Relaxed point defects in In2TeSe4 (I4/m)

Each is one defect in a periodic cell, named by the atoms that it adds and removes. Nearby atoms may have rearranged, and its site needn't be the most stable one. Unless it was free, the lattice is the bulk crystal's, which may come from another functional.

One Te vacancy (In42Se84Te20, charge -2), relaxed in r2SCAN+rVV10:
146
Lattice="-15.132 0 6.9651 -7.566 -15.132 0 3.783 3.783 17.4127" pbc="T T T"
In -7.503 -11.47 1.687
In -3.782 -7.566 1.74
Se -12.754 -13.803 3.456
Se -8.911 -12.784 3.496
Te -11.351 -11.364 3.485
Se -6.236 -9.941 3.454
Se -9.907 -8.893 3.492
Se -5.217 -6.235 3.483
Se -8.882 -5.21 3.48
Te -3.768 -3.769 3.489
Se -6.227 -2.323 3.485
Se -2.35 -1.339 3.495
In -15.155 -11.355 5.225
In -7.569 -11.342 5.212
In -11.356 -7.561 5.219
In -3.785 -7.565 5.219
In -7.547 -3.771 5.218
In -3.803 -0.012 5.221
In -11.466 -0.069 5.279
Se -17.604 -13.73 6.966
Se -10.019 -13.703 6.963
Se -21.194 -12.728 6.969
Se -13.725 -12.691 6.967
Se -6.139 -12.678 6.965
Se -16.593 -10.029 6.959
Se -9 -10.015 6.965
Se -12.688 -8.989 6.963
Se -5.117 -9.005 6.964
Te -7.572 -7.558 6.967
Te -15.148 -7.506 6.959
Se -17.586 -6.125 6.965
Se -10.015 -6.121 6.962
Se -2.45 -6.13 6.966
Se -13.737 -5.101 6.965
Se -6.123 -5.123 6.966
Se -9.001 -2.471 6.964
Se -1.424 -2.455 6.963
Se -12.7 -1.531 6.964
Se -5.107 -1.453 6.967
Te -7.639 -0.001 6.967
Te -0.004 0.001 6.96
In -15.198 -3.662 8.648
In -11.468 -0.071 8.649
In -15.166 -11.351 8.697
In -7.569 -11.346 8.708
In -3.787 -7.569 8.705
In -11.368 -7.55 8.7
In -7.556 -3.778 8.706
In -3.792 -0.014 8.698
Se -8.906 -12.782 10.446
Te -11.36 -11.344 10.441
Se -13.811 -9.918 10.439
Se -6.237 -9.912 10.448
Se -9.925 -8.894 10.437
Se -5.212 -6.227 10.447
Se -16.458 -5.19 10.417
Se -8.888 -5.22 10.446
Se -9.942 -1.331 10.421
Se -5.213 1.331 10.445
Se -20.345 -13.795 10.461
Se -16.466 -12.805 10.452
Te -18.934 -11.358 10.459
Se -17.48 -8.898 10.45
Se -12.797 -6.235 10.454
Te -11.357 -3.766 10.45
Te -3.779 -3.778 10.45
Se -13.785 -2.348 10.458
Se -6.229 -2.341 10.453
Se -2.346 -1.329 10.45
In -15.141 -11.361 12.182
In -7.576 -11.346 12.195
In -11.349 -7.559 12.187
In -3.783 -7.557 12.203
In -15.13 -3.791 12.175
In -7.564 -3.79 12.191
In -11.338 -0.002 12.182
In -3.773 0.013 12.196
Se -13.701 -12.679 13.933
Se -16.567 -10.019 13.927
Se -12.684 -9.008 13.924
Se -5.128 -9 13.919
Te -15.133 -7.57 13.929
Te -7.557 -7.582 13.927
Se -10.025 -6.128 13.932
Se -13.701 -5.12 13.931
Se -6.116 -5.113 13.924
Se -8.989 -2.454 13.941
Se -1.433 -2.45 13.927
Se -12.677 -1.436 13.929
Se -5.103 -1.43 13.938
Te -7.553 -0.004 13.935
Te 0.021 0.01 13.917
Se -10.008 1.434 13.932
Se -2.448 1.457 13.925
Se 1.431 2.448 13.917
Se -8.972 -10.017 13.956
Se -2.455 -6.158 13.961
In -15.121 -11.334 15.681
In -7.447 -11.277 15.728
In -3.715 -7.687 15.73
In -11.357 -7.571 15.672
In -15.126 -3.779 15.673
In -7.546 -3.799 15.677
In -11.345 -0.002 15.67
In -3.748 0.003 15.68
Te -18.91 -11.349 17.418
Te -11.274 -11.346 17.41
Se -13.806 -9.894 17.41
Se -6.214 -9.818 17.413
Se -17.489 -8.894 17.415
Se -9.911 -8.877 17.414
Se -12.79 -6.225 17.412
Se -5.177 -6.248 17.413
Se -16.463 -5.218 17.412
Se -8.898 -5.227 17.415
Se -1.327 -5.223 17.413
Te -11.341 -3.79 17.411
Te -3.766 -3.843 17.419
Se -6.226 -2.359 17.414
Se -13.796 -2.343 17.414
Se -9.914 -1.333 17.413
Se -2.321 -1.32 17.418
Se -12.775 1.33 17.412
Se -5.188 1.344 17.41
Se 2.281 1.38 17.41
Se -8.895 2.354 17.414
Se -1.309 2.381 17.412
In -7.446 -11.281 19.099
In -15.111 -11.336 19.156
In -11.367 -7.577 19.16
In -15.128 -3.783 19.159
In -7.557 -3.787 19.159
In -11.345 -0.007 19.166
In -3.758 0.007 19.153
Se -16.563 -10.009 20.884
Se -12.686 -9.026 20.893
Te -15.146 -7.58 20.888
Se -10.031 -6.138 20.898
Se -13.697 -5.113 20.895
Se -9.007 -2.455 20.886
Se -12.677 -1.407 20.924
Te -7.563 0.015 20.891
Se -10.002 1.435 20.882
Se -6.16 2.455 20.921
In -15.132 -3.782 22.638
In -11.411 0.122 22.691
